Relaxed structures from a DFT study of N on Te's site beside a vacancy of Te across the layer in free-standing monolayer 2H-MoTe2

They can include metastable forms and reference structures, such as a clean host or a free molecule. Learned potentials proposed many of the starting structures, and made any amorphous part.

A slab (Mo36NTe70, charge +2, net moment 1 μB), relaxed in r2SCAN+rVV10:
107
Lattice="21.2375 0 0 -10.6187 18.3922 0 0 0 20" pbc="T T F"
Te 7.064 2.046 8.199
Te 10.62 2.048 8.211
Te 14.178 2.05 8.192
Te 3.469 2.063 8.208
Te 17.775 2.063 8.205
Te -1.747 5.036 8.206
Te 1.751 5.028 8.201
Te 5.308 5.11 8.204
Te 8.851 5.109 8.199
Te 12.39 5.105 8.198
Te 15.93 5.109 8.211
Te 0 8.129 8.218
Te -3.533 8.157 8.192
Te 3.537 8.156 8.201
Te 7.08 8.174 8.197
Te 10.619 8.175 8.207
Te 14.164 8.177 8.199
Te -5.312 11.237 8.21
Te -1.766 11.227 8.214
Te 1.773 11.225 8.208
Te 5.312 11.239 8.215
Te 8.85 11.241 8.197
Te 12.392 11.24 8.2
Te -7.087 14.319 8.198
Te -3.55 14.31 8.213
Te 0.002 14.305 8.214
Te 3.555 14.312 8.208
Te 7.096 14.318 8.199
Te 10.618 14.307 8.206
Te -8.899 17.423 8.209
Te -5.345 17.392 8.208
Te -1.779 17.379 8.212
Te 1.784 17.376 8.214
Te 5.35 17.395 8.22
Te 8.911 17.429 8.201
Mo 3.489 0.032 10.007
Mo 7.054 0.009 10.003
Mo 10.623 0.006 10.004
Mo 14.178 0.026 10.003
Mo 17.769 0.034 10.007
Mo 0.001 0.146 9.987
Mo -1.649 2.997 9.989
Mo 1.644 2.993 9.986
Mo 5.287 3.063 9.992
Mo 8.834 3.07 10.001
Mo 12.411 3.064 10.001
Mo 15.956 3.051 9.992
Mo -3.514 6.116 9.992
Mo 0.008 6.056 10.007
Mo 3.514 6.105 9.992
Mo 7.083 6.133 9.997
Mo 10.623 6.125 9.999
Mo 14.149 6.137 9.997
Mo -5.295 9.18 10.001
Mo -1.78 9.167 10.003
Mo 1.775 9.171 10.003
Mo 5.311 9.178 10.001
Mo 8.841 9.202 9.999
Mo 12.396 9.197 9.999
Mo -7.088 12.276 10.001
Mo -3.543 12.257 10.004
Mo 0.01 12.253 10.006
Mo 3.536 12.265 10.004
Mo 7.096 12.272 10.001
Mo 10.62 12.257 9.997
Mo -8.856 15.348 9.992
Mo -5.33 15.345 10.003
Mo -1.777 15.334 10.006
Mo 1.783 15.325 10.006
Mo 5.336 15.334 10.003
Mo 8.858 15.365 9.993
N -0.005 2.047 10.354
Te 3.453 2.078 11.784
Te 7.056 2.051 11.8
Te 10.62 2.052 11.794
Te 14.185 2.055 11.808
Te 17.791 2.077 11.79
Te -1.751 5.015 11.788
Te 1.755 5.006 11.792
Te 5.305 5.108 11.783
Te 8.849 5.111 11.799
Te 12.392 5.107 11.801
Te 15.933 5.107 11.777
Te -3.535 8.148 11.808
Te 0 8.132 11.789
Te 3.538 8.146 11.8
Te 7.081 8.171 11.802
Te 10.619 8.175 11.791
Te 14.162 8.175 11.8
Te -5.315 11.236 11.794
Te -1.768 11.224 11.795
Te 1.775 11.222 11.802
Te 5.315 11.238 11.79
Te 8.853 11.241 11.802
Te 12.389 11.24 11.799
Te -7.096 14.323 11.802
Te -3.553 14.31 11.796
Te 0.001 14.306 11.799
Te 3.558 14.311 11.802
Te 7.104 14.322 11.801
Te 10.618 14.311 11.782
Te -8.919 17.43 11.783
Te -5.343 17.391 11.799
Te -1.78 17.382 11.797
Te 1.785 17.379 11.796
Te 5.347 17.394 11.788
Te 8.931 17.437 11.793

A slab (Mo36NTe70, charge +1), relaxed in r2SCAN+rVV10:
107
Lattice="21.2375 0 0 -10.6187 18.3922 0 0 0 20" pbc="T T F"
Te 7.066 2.049 8.201
Te 10.62 2.048 8.214
Te 14.175 2.049 8.198
Te 3.469 2.064 8.208
Te 17.774 2.065 8.207
Te -1.749 5.037 8.207
Te 1.753 5.037 8.208
Te 5.313 5.111 8.207
Te 8.851 5.109 8.202
Te 12.389 5.109 8.201
Te 15.928 5.111 8.207
Te 0.001 8.134 8.216
Te -3.535 8.161 8.199
Te 3.538 8.161 8.199
Te 7.08 8.177 8.202
Te 10.62 8.176 8.208
Te 14.16 8.177 8.201
Te -5.311 11.24 8.214
Te -1.769 11.229 8.213
Te 1.772 11.229 8.213
Te 5.314 11.24 8.214
Te 8.849 11.24 8.201
Te 12.391 11.241 8.202
Te -7.089 14.317 8.2
Te -3.549 14.312 8.214
Te 0.001 14.306 8.216
Te 3.552 14.312 8.212
Te 7.092 14.317 8.199
Te 10.62 14.304 8.209
Te -8.9 17.425 8.21
Te -5.344 17.392 8.218
Te -1.779 17.378 8.213
Te 1.781 17.378 8.212
Te 5.347 17.393 8.218
Te 8.905 17.424 8.208
Mo 3.483 0.036 10.008
Mo 7.06 0.016 10.004
Mo 10.62 0.003 10.004
Mo 14.179 0.018 10.002
Mo 17.76 0.036 10.006
Mo 0.001 0.145 9.986
Mo -1.643 2.995 9.985
Mo 1.647 2.994 9.986
Mo 5.284 3.06 9.993
Mo 8.835 3.071 10.002
Mo 12.407 3.071 10.001
Mo 15.957 3.058 9.991
Mo -3.518 6.113 9.991
Mo 0.001 6.064 10.005
Mo 3.523 6.113 9.991
Mo 7.086 6.134 9.998
Mo 10.62 6.127 10
Mo 14.154 6.135 9.997
Mo -1.772 9.172 10.002
Mo 1.775 9.171 10.002
Mo 5.306 9.182 10.001
Mo 8.846 9.2 10
Mo 12.395 9.2 10
Mo 15.934 9.181 10.001
Mo -3.54 12.261 10.004
Mo 0.001 12.252 10.006
Mo 3.543 12.262 10.004
Mo 7.092 12.275 10.001
Mo 10.62 12.256 9.998
Mo 14.148 12.275 10.002
Mo -5.333 15.337 10.004
Mo -1.777 15.333 10.006
Mo 1.78 15.333 10.006
Mo 5.335 15.337 10.003
Mo -8.854 15.354 9.993
Mo 8.857 15.355 9.992
N 0.001 2.045 10.351
Te 3.452 2.08 11.786
Te 7.058 2.054 11.8
Te 10.621 2.05 11.791
Te 14.184 2.054 11.799
Te 17.79 2.079 11.784
Te -1.753 5.017 11.783
Te 1.757 5.017 11.782
Te 5.308 5.109 11.781
Te 8.85 5.111 11.799
Te 12.391 5.111 11.798
Te 15.933 5.108 11.778
Te 0.001 8.136 11.789
Te -3.535 8.151 11.799
Te 3.538 8.152 11.8
Te 7.08 8.174 11.798
Te 10.62 8.175 11.792
Te 14.16 8.174 11.798
Te -5.313 11.237 11.792
Te -1.77 11.226 11.796
Te 1.774 11.226 11.796
Te 5.316 11.239 11.792
Te 8.851 11.241 11.799
Te 12.389 11.241 11.799
Te -7.097 14.321 11.802
Te -3.552 14.311 11.797
Te 0.002 14.306 11.795
Te 3.555 14.312 11.796
Te 7.1 14.321 11.801
Te 10.62 14.309 11.78
Te -8.922 17.431 11.785
Te -5.341 17.391 11.792
Te -1.779 17.381 11.797
Te 1.783 17.381 11.796
Te 5.345 17.392 11.788
Te 8.925 17.432 11.785

A slab (Mo36NTe70, charge +1, net moment 2 μB), relaxed in r2SCAN+rVV10:
107
Lattice="21.2375 0 0 -10.6187 18.3922 0 0 0 20" pbc="T T F"
Te 8.798 17.379 8.109
Te 14.188 2.047 8.208
Te 17.776 2.002 8.168
Te 3.497 2.08 8.159
Te 7.063 2.066 8.212
Te 10.626 2.051 8.202
Te 1.799 5.081 8.17
Te 5.327 5.13 8.203
Te 8.868 5.118 8.196
Te 12.41 5.112 8.2
Te 15.964 5.082 8.201
Te -3.518 8.113 8.211
Te 0.006 8.12 8.212
Te 3.551 8.176 8.194
Te 7.093 8.186 8.202
Te 10.635 8.182 8.197
Te 14.175 8.167 8.204
Te -5.317 11.235 8.207
Te -1.78 11.214 8.208
Te 1.761 11.221 8.207
Te 5.308 11.24 8.197
Te 8.856 11.249 8.196
Te 12.389 11.257 8.208
Te -3.573 14.315 8.215
Te -0.019 14.299 8.202
Te 3.528 14.298 8.201
Te 7.076 14.302 8.204
Te 10.601 14.338 8.196
Te -7.129 14.356 8.209
Te -5.347 17.402 8.191
Te -1.791 17.382 8.203
Te 1.758 17.37 8.201
Te 5.3 17.368 8.209
Te -1.692 4.895 8.276
Te -9 17.548 8.304
Mo 7.049 0.012 9.997
Mo 10.61 0.007 9.995
Mo 14.154 0.003 9.996
Mo 17.734 0.002 10
Mo 3.557 0.098 10.001
Mo 20.84 0.153 10.003
N 0.243 1.987 10.007
Mo 19.588 2.692 10.004
Mo 16.001 3.043 9.999
Mo 1.795 3.097 10.005
Mo 5.279 3.096 9.999
Mo 8.857 3.081 9.995
Mo 12.41 3.072 9.995
Mo 17.739 6.045 10.002
Mo 0.048 6.054 10.003
Mo 3.561 6.144 10
Mo 7.103 6.14 9.995
Mo 10.638 6.139 9.994
Mo 14.19 6.115 9.997
Mo -5.292 9.174 9.999
Mo -1.762 9.154 10
Mo 1.777 9.167 9.998
Mo 5.313 9.201 9.995
Mo 8.868 9.208 9.994
Mo 12.4 9.198 9.996
Mo -0.011 12.25 9.996
Mo -7.085 12.289 9.997
Mo -3.552 12.253 9.998
Mo 3.536 12.255 9.995
Mo 7.082 12.257 9.994
Mo 10.607 12.291 9.996
Mo -1.785 15.335 9.996
Mo 1.758 15.323 9.994
Mo 5.305 15.322 9.995
Mo -5.355 15.37 9.998
Mo 8.838 15.37 9.998
Mo 12.32 15.374 9.999
Te -1.692 4.897 11.73
Te -8.999 17.546 11.699
Te 14.185 2.046 11.786
Te 17.772 2 11.834
Te 3.502 2.08 11.845
Te 7.067 2.066 11.782
Te 10.626 2.051 11.788
Te 1.802 5.084 11.835
Te 5.331 5.132 11.793
Te 8.869 5.118 11.794
Te 12.407 5.112 11.791
Te 15.96 5.082 11.798
Te -3.519 8.115 11.789
Te 0.007 8.124 11.789
Te 3.553 8.179 11.802
Te 7.095 8.187 11.788
Te 10.634 8.182 11.793
Te 14.173 8.168 11.791
Te -5.318 11.236 11.789
Te -1.779 11.217 11.787
Te 1.762 11.223 11.786
Te 5.308 11.241 11.792
Te 8.855 11.247 11.794
Te 12.388 11.256 11.784
Te -3.571 14.316 11.779
Te -0.018 14.3 11.788
Te 3.527 14.298 11.789
Te 7.074 14.3 11.787
Te 10.599 14.335 11.799
Te -7.129 14.355 11.788
Te -5.343 17.401 11.807
Te -1.789 17.382 11.788
Te 1.757 17.369 11.789
Te 5.297 17.366 11.785
Te 8.795 17.376 11.891

A slab (Mo36NTe70, net moment 1 μB), relaxed in r2SCAN+rVV10:
107
Lattice="21.2375 0 0 -10.6187 18.3922 0 0 0 20" pbc="T T F"
Te 7.066 2.044 8.197
Te 10.619 2.043 8.207
Te 14.173 2.044 8.197
Te 3.478 2.053 8.19
Te 17.759 2.054 8.19
Te -1.75 5.012 8.207
Te 1.75 5.009 8.209
Te 5.301 5.099 8.207
Te 8.848 5.105 8.196
Te 12.391 5.105 8.197
Te 15.938 5.099 8.208
Te -3.532 8.149 8.197
Te 0.001 8.132 8.207
Te 3.533 8.149 8.196
Te 7.076 8.172 8.194
Te 10.62 8.174 8.199
Te 14.163 8.172 8.194
Te -5.311 11.24 8.204
Te -1.769 11.226 8.202
Te 1.771 11.225 8.202
Te 5.313 11.239 8.204
Te 8.848 11.245 8.191
Te 12.391 11.245 8.191
Te -7.091 14.328 8.191
Te -3.547 14.31 8.203
Te 0.001 14.304 8.207
Te 3.549 14.31 8.203
Te 7.093 14.328 8.191
Te 10.62 14.321 8.191
Te -5.336 17.389 8.209
Te -1.777 17.374 8.205
Te 1.778 17.374 8.205
Te 5.337 17.389 8.208
Te -8.902 17.455 8.204
Te 8.907 17.456 8.206
Mo 3.503 0.034 10
Mo 7.067 0.009 9.997
Mo 14.171 0.009 9.997
Mo 17.736 0.035 9.998
Mo 0.004 0.218 9.97
Mo -1.698 2.986 10.014
Mo 1.69 2.977 10.011
Mo 5.288 3.048 9.99
Mo 15.95 3.048 9.99
Mo 8.838 3.066 9.995
Mo 12.4 3.065 9.995
Mo -3.514 6.105 9.992
Mo 0 6.07 9.994
Mo 3.517 6.104 9.991
Mo 7.082 6.13 9.991
Mo 10.619 6.126 9.991
Mo 14.157 6.13 9.991
Mo -5.303 9.184 9.991
Mo -1.77 9.174 9.993
Mo 1.772 9.173 9.993
Mo 5.304 9.183 9.991
Mo 8.845 9.201 9.988
Mo 12.394 9.201 9.988
Mo -7.09 12.28 9.988
Mo -3.539 12.261 9.992
Mo 0.001 12.251 9.994
Mo 3.541 12.261 9.992
Mo 7.091 12.28 9.988
Mo 10.62 12.268 9.982
Mo -5.326 15.338 9.993
Mo -1.775 15.329 9.997
Mo 1.777 15.329 9.996
Mo 5.328 15.337 9.993
Mo -8.861 15.368 9.977
Mo 8.863 15.368 9.977
Mo 0 18.39 9.997
N -0.004 2.105 10.4
Te 7.063 2.047 11.793
Te 10.619 2.046 11.785
Te 14.174 2.047 11.793
Te 3.479 2.064 11.806
Te 17.757 2.062 11.81
Te -1.74 5.035 11.806
Te 1.741 5.031 11.8
Te 5.302 5.102 11.774
Te 8.848 5.109 11.788
Te 12.391 5.109 11.788
Te 15.937 5.102 11.775
Te -3.533 8.149 11.787
Te 0.001 8.132 11.78
Te 3.534 8.148 11.788
Te 7.078 8.174 11.785
Te 10.62 8.177 11.778
Te 14.161 8.174 11.785
Te -5.315 11.241 11.777
Te -1.771 11.225 11.784
Te 1.772 11.224 11.784
Te 5.317 11.24 11.777
Te 8.852 11.248 11.781
Te 12.387 11.247 11.781
Te -7.103 14.331 11.783
Te -3.551 14.308 11.785
Te 0.001 14.301 11.785
Te 3.553 14.308 11.785
Te 7.104 14.331 11.783
Te 10.62 14.323 11.765
Te -5.335 17.385 11.785
Te -1.777 17.374 11.789
Te 1.778 17.374 11.789
Te 5.337 17.386 11.784
Te -8.926 17.455 11.76
Te 8.928 17.456 11.758

A slab (Mo36NTe70, net moment 1 μB), relaxed in r2SCAN+rVV10:
107
Lattice="21.2375 0 0 -10.6187 18.3922 0 0 0 20" pbc="T T F"
Te 7.064 2.048 8.191
Te 10.623 2.045 8.202
Te 14.181 2.042 8.188
Te 17.782 2.044 8.193
Te 3.472 2.068 8.185
Te -1.734 5.004 8.202
Te 1.758 5.04 8.183
Te 5.298 5.102 8.212
Te 8.847 5.106 8.191
Te 12.392 5.104 8.187
Te 15.94 5.1 8.191
Te -3.527 8.149 8.183
Te 0.004 8.136 8.202
Te 3.537 8.159 8.191
Te 7.076 8.173 8.191
Te 10.619 8.174 8.196
Te 14.164 8.172 8.184
Te -5.31 11.239 8.197
Te -1.768 11.228 8.193
Te 1.772 11.23 8.197
Te 5.312 11.241 8.202
Te 8.847 11.244 8.187
Te 12.39 11.244 8.184
Te -7.095 14.327 8.183
Te -3.548 14.312 8.193
Te 0.002 14.306 8.202
Te 3.549 14.311 8.199
Te 7.089 14.323 8.188
Te 10.617 14.317 8.192
Te -5.341 17.393 8.203
Te -1.777 17.377 8.197
Te 1.78 17.375 8.199
Te 5.338 17.386 8.205
Te 8.89 17.437 8.191
Te -8.923 17.451 8.201
Mo 3.491 0.039 9.987
Mo 7.068 0.013 9.989
Mo 14.176 0.01 9.991
Mo 17.74 0.022 9.997
Mo -0.029 0.178 9.98
Mo -1.618 2.948 9.977
Mo 1.724 3.041 10.013
Mo 5.286 3.045 9.989
Mo 8.839 3.067 9.989
Mo 12.411 3.066 9.987
Mo 15.963 3.053 9.976
Mo -3.51 6.1 9.975
Mo 0.011 6.07 9.987
Mo 3.511 6.121 9.988
Mo 7.085 6.134 9.988
Mo 10.622 6.122 9.985
Mo 14.161 6.13 9.979
Mo -5.299 9.177 9.98
Mo -1.771 9.175 9.984
Mo 1.776 9.18 9.989
Mo 5.306 9.186 9.989
Mo 8.844 9.201 9.985
Mo 12.398 9.2 9.981
Mo -7.09 12.278 9.98
Mo -3.537 12.263 9.983
Mo 0.001 12.252 9.988
Mo 3.539 12.263 9.99
Mo 7.091 12.278 9.987
Mo 10.619 12.262 9.98
Mo -5.328 15.335 9.984
Mo -1.777 15.332 9.988
Mo 1.778 15.331 9.992
Mo 5.327 15.335 9.991
Mo -8.861 15.366 9.975
Mo 8.854 15.36 9.977
Mo 0.002 18.39 9.99
N 0.06 2.071 10.376
Te 7.064 2.048 11.788
Te 10.625 2.047 11.775
Te 3.483 2.054 11.817
Te 14.189 2.05 11.784
Te 17.794 2.072 11.768
Te -1.733 5.007 11.763
Te 1.753 5.056 11.817
Te 5.3 5.103 11.768
Te 8.85 5.108 11.784
Te 12.397 5.108 11.78
Te 15.943 5.103 11.761
Te -3.529 8.142 11.777
Te 0 8.136 11.771
Te 3.536 8.16 11.788
Te 7.079 8.174 11.784
Te 10.622 8.175 11.771
Te 14.164 8.171 11.776
Te -5.313 11.237 11.766
Te -1.772 11.226 11.777
Te 1.77 11.229 11.782
Te 5.315 11.242 11.776
Te 8.853 11.245 11.78
Te 12.39 11.245 11.777
Te -7.101 14.329 11.777
Te -3.553 14.31 11.777
Te -0.002 14.304 11.777
Te 3.55 14.309 11.784
Te 7.099 14.325 11.785
Te 10.621 14.319 11.762
Te -8.917 17.45 11.766
Te -5.343 17.39 11.77
Te -1.779 17.376 11.782
Te 1.779 17.377 11.784
Te 5.335 17.384 11.783
Te 8.92 17.433 11.772

A slab (Mo36NTe70, net moment 3 μB), relaxed in r2SCAN+rVV10:
107
Lattice="21.2375 0 0 -10.6187 18.3922 0 0 0 20" pbc="T T F"
Te 8.818 17.343 8.141
Te 10.629 2.05 8.208
Te 14.199 2.04 8.205
Te 17.83 2.019 8.242
Te 3.471 2.076 8.19
Te 7.054 2.066 8.219
Te -1.689 4.974 8.243
Te 1.796 5.111 8.158
Te 5.317 5.131 8.202
Te 8.863 5.112 8.204
Te 12.413 5.104 8.207
Te 15.971 5.085 8.212
Te -3.516 8.135 8.206
Te 0.007 8.149 8.211
Te 3.548 8.186 8.2
Te 7.089 8.181 8.209
Te 10.635 8.173 8.205
Te 14.177 8.164 8.205
Te -5.313 11.235 8.209
Te -1.777 11.23 8.209
Te 1.761 11.236 8.209
Te 5.304 11.241 8.203
Te 8.852 11.24 8.206
Te 12.393 11.244 8.208
Te -7.122 14.342 8.214
Te -3.566 14.317 8.214
Te -0.016 14.307 8.206
Te 3.527 14.302 8.206
Te 7.065 14.292 8.206
Te 10.603 14.313 8.199
Te -5.339 17.395 8.192
Te -1.788 17.384 8.208
Te 1.764 17.373 8.209
Te 5.303 17.364 8.202
Te -8.947 17.492 8.25
Mo 7.048 0.008 9.999
Mo 10.611 0.007 9.999
Mo 14.165 -0.001 10
Mo 3.551 0.055 10
Mo 20.995 0.068 10
N 0.204 1.957 10
Mo -1.528 2.896 10
Mo 15.986 3.041 9.999
Mo 5.271 3.107 10
Mo 8.855 3.074 10
Mo 12.42 3.06 9.999
Mo 1.724 3.156 10
Mo -3.483 6.084 10
Mo 0.055 6.09 10.001
Mo 7.092 6.135 10
Mo 10.637 6.129 9.999
Mo 14.19 6.119 9.999
Mo 3.557 6.151 10.001
Mo -5.29 9.176 9.999
Mo -1.765 9.176 10
Mo 1.774 9.188 10.001
Mo 5.311 9.204 10.001
Mo 8.865 9.197 10
Mo 12.405 9.193 9.999
Mo -7.083 12.276 9.999
Mo -3.55 12.26 9.999
Mo -0.01 12.261 10
Mo 3.534 12.259 10.001
Mo 7.073 12.253 10
Mo 10.618 12.271 9.999
Mo -1.784 15.337 9.999
Mo 1.758 15.325 10
Mo 5.297 15.324 10
Mo 8.836 15.317 10
Mo -5.344 15.363 9.999
Mo 12.327 15.361 9.999
Mo 7.1 18.339 10
Te -8.946 17.491 11.75
Te 10.63 2.05 11.79
Te 14.198 2.04 11.794
Te 17.829 2.019 11.758
Te 3.472 2.075 11.811
Te 7.055 2.066 11.78
Te -1.69 4.974 11.758
Te 1.796 5.11 11.843
Te 5.318 5.131 11.799
Te 8.863 5.112 11.795
Te 12.413 5.104 11.791
Te 15.97 5.085 11.786
Te -3.517 8.135 11.793
Te 0.006 8.149 11.79
Te 3.548 8.186 11.802
Te 7.09 8.181 11.791
Te 10.636 8.173 11.794
Te 14.177 8.164 11.793
Te -5.314 11.235 11.789
Te -1.778 11.231 11.79
Te 1.761 11.236 11.792
Te 5.304 11.241 11.798
Te 8.853 11.24 11.793
Te 12.393 11.244 11.79
Te -7.122 14.342 11.784
Te -3.567 14.317 11.784
Te -0.017 14.308 11.793
Te 3.527 14.303 11.794
Te 7.065 14.293 11.794
Te 10.604 14.312 11.8
Te -5.338 17.394 11.807
Te -1.788 17.384 11.79
Te 1.763 17.374 11.79
Te 5.303 17.364 11.798
Te 8.817 17.343 11.859

A slab (Mo36NTe70, charge +1), relaxed in HSE06:
107
Lattice="21.0747 0 0 -10.5374 18.2512 0 0 0 20" pbc="T T F"
Te 3.445 2.047 8.213
Te 7.011 2.032 8.207
Te 10.538 2.031 8.223
Te 14.066 2.032 8.207
Te 17.632 2.047 8.213
Te -1.737 5.002 8.213
Te 1.739 5.002 8.213
Te 5.272 5.072 8.215
Te 8.783 5.069 8.207
Te 12.293 5.069 8.207
Te 15.804 5.072 8.215
Te -3.507 8.098 8.207
Te 0.001 8.073 8.227
Te 3.509 8.098 8.207
Te 7.025 8.114 8.207
Te 10.538 8.112 8.217
Te 14.051 8.114 8.207
Te -1.756 11.143 8.221
Te 1.758 11.143 8.221
Te -5.27 11.153 8.223
Te 5.272 11.153 8.223
Te 8.78 11.154 8.207
Te 12.296 11.154 8.207
Te -7.035 14.207 8.207
Te -3.522 14.201 8.221
Te 0.001 14.196 8.227
Te 3.523 14.201 8.22
Te 7.037 14.207 8.207
Te 10.538 14.193 8.215
Te -1.765 17.244 8.221
Te 1.767 17.244 8.221
Te -8.831 17.288 8.213
Te -5.302 17.257 8.227
Te 5.304 17.257 8.227
Te 8.833 17.288 8.213
Mo 3.453 0.036 10.007
Mo 7.008 0.017 10.004
Mo 10.538 0.001 10.005
Mo 14.069 0.017 10.004
Mo 17.624 0.036 10.006
Mo 0.001 0.143 9.985
Mo -1.632 2.972 9.985
Mo 1.634 2.972 9.985
Mo 5.243 3.036 9.993
Mo 8.764 3.048 10.001
Mo 12.312 3.048 10.001
Mo 15.834 3.036 9.992
Mo 0.001 6.015 10.006
Mo -3.493 6.064 9.992
Mo 3.495 6.065 9.992
Mo 7.034 6.089 9.997
Mo 10.538 6.076 9.999
Mo 14.043 6.089 9.997
Mo -1.76 9.103 10.004
Mo 1.762 9.103 10.004
Mo 5.266 9.108 10.001
Mo 8.775 9.13 9.999
Mo 12.301 9.13 9.999
Mo 15.811 9.108 10.001
Mo -3.512 12.168 10.005
Mo 0.001 12.156 10.007
Mo 3.514 12.168 10.005
Mo 7.039 12.181 10.001
Mo 10.538 12.159 9.997
Mo 14.037 12.181 10.001
Mo -8.788 15.236 9.992
Mo -5.291 15.217 10.004
Mo -1.766 15.216 10.008
Mo 1.767 15.216 10.007
Mo 5.293 15.217 10.004
Mo 8.79 15.236 9.992
N 0 2.029 10.355
Te 7.003 2.039 11.793
Te 10.538 2.035 11.782
Te 14.074 2.039 11.793
Te 3.428 2.064 11.778
Te 17.648 2.064 11.778
Te -1.743 4.98 11.778
Te 1.745 4.98 11.778
Te 5.269 5.07 11.772
Te 8.782 5.072 11.792
Te 12.295 5.072 11.792
Te 15.808 5.07 11.772
Te -3.509 8.088 11.793
Te 0.001 8.075 11.782
Te 3.511 8.088 11.793
Te 7.027 8.111 11.792
Te 10.538 8.112 11.781
Te 14.05 8.111 11.792
Te -1.758 11.14 11.791
Te 1.76 11.14 11.791
Te -5.274 11.151 11.783
Te 5.275 11.151 11.782
Te 8.783 11.154 11.792
Te 12.293 11.154 11.792
Te -7.044 14.21 11.793
Te -3.525 14.201 11.791
Te 0.001 14.196 11.788
Te 3.527 14.201 11.791
Te 7.046 14.21 11.793
Te 10.538 14.196 11.772
Te -1.766 17.247 11.791
Te 1.768 17.247 11.791
Te -8.853 17.293 11.778
Te -5.301 17.257 11.782
Te 5.303 17.257 11.782
Te 8.855 17.293 11.778

A slab (Mo36NTe70, net moment 1 μB), relaxed in HSE06:
107
Lattice="21.0747 0 0 -10.5374 18.2512 0 0 0 20" pbc="T T F"
Te 3.46 2.034 8.202
Te 7.014 2.027 8.205
Te 10.537 2.027 8.215
Te 14.06 2.027 8.205
Te 17.613 2.034 8.201
Te -1.74 4.977 8.221
Te 1.74 4.976 8.221
Te 5.263 5.06 8.215
Te 8.78 5.066 8.205
Te 12.295 5.066 8.205
Te 15.812 5.06 8.216
Te -3.506 8.087 8.209
Te 0 8.077 8.212
Te 3.506 8.086 8.208
Te 7.022 8.109 8.203
Te 10.538 8.112 8.209
Te 14.053 8.11 8.204
Te -1.757 11.141 8.212
Te 1.757 11.141 8.211
Te -5.272 11.153 8.215
Te 5.272 11.153 8.214
Te 8.781 11.158 8.2
Te 12.295 11.158 8.201
Te -7.039 14.218 8.204
Te -3.52 14.199 8.212
Te 0 14.193 8.216
Te 3.52 14.199 8.211
Te 7.039 14.218 8.203
Te 10.538 14.208 8.2
Te -1.763 17.239 8.214
Te 1.763 17.239 8.214
Te -8.834 17.319 8.215
Te -5.292 17.252 8.216
Te 5.292 17.252 8.216
Te 8.835 17.319 8.214
Mo 3.48 0.026 10.001
Mo 7.014 0.007 9.999
Mo 14.061 0.007 9.998
Mo 17.595 0.026 10
Mo 0 0.221 9.973
Mo -1.684 2.955 10.017
Mo 1.681 2.954 10.017
Mo 5.254 3.028 9.991
Mo 8.771 3.041 9.996
Mo 12.304 3.041 9.996
Mo 15.821 3.027 9.992
Mo 0 6.04 9.998
Mo -3.494 6.055 9.995
Mo 3.495 6.055 9.994
Mo 7.028 6.083 9.993
Mo 10.538 6.078 9.993
Mo 14.047 6.083 9.993
Mo -1.756 9.106 9.996
Mo 1.756 9.105 9.996
Mo 5.265 9.112 9.993
Mo 8.777 9.131 9.99
Mo 12.299 9.131 9.991
Mo 15.81 9.113 9.994
Mo -7.037 12.185 9.992
Mo -3.513 12.167 9.996
Mo 0 12.157 9.996
Mo 3.513 12.167 9.995
Mo 7.038 12.185 9.991
Mo 10.538 12.173 9.986
Mo -8.8 15.248 9.982
Mo -5.283 15.219 9.996
Mo -1.762 15.21 9.999
Mo 1.763 15.21 9.998
Mo 5.284 15.219 9.995
Mo 8.8 15.248 9.981
Mo 0 18.248 9.998
N -0.002 2.098 10.427
Te 3.464 2.046 11.799
Te 7.012 2.03 11.787
Te 10.537 2.029 11.779
Te 14.062 2.03 11.787
Te 17.61 2.045 11.8
Te -1.728 5.002 11.797
Te 1.728 5.001 11.796
Te 5.265 5.063 11.771
Te 8.78 5.069 11.783
Te 12.295 5.069 11.783
Te 15.81 5.062 11.772
Te -3.506 8.086 11.782
Te 0 8.078 11.78
Te 3.507 8.086 11.781
Te 7.024 8.111 11.781
Te 10.538 8.114 11.773
Te 14.051 8.111 11.781
Te -1.758 11.14 11.78
Te 1.759 11.14 11.779
Te -5.275 11.154 11.773
Te 5.276 11.153 11.772
Te 8.784 11.16 11.777
Te 12.291 11.16 11.778
Te -7.05 14.221 11.778
Te -3.523 14.197 11.782
Te 0 14.191 11.78
Te 3.524 14.197 11.781
Te 7.05 14.221 11.777
Te 10.537 14.21 11.765
Te -5.291 17.249 11.781
Te -1.763 17.239 11.784
Te 1.763 17.239 11.783
Te 5.291 17.249 11.78
Te -8.859 17.319 11.754
Te 8.858 17.319 11.753
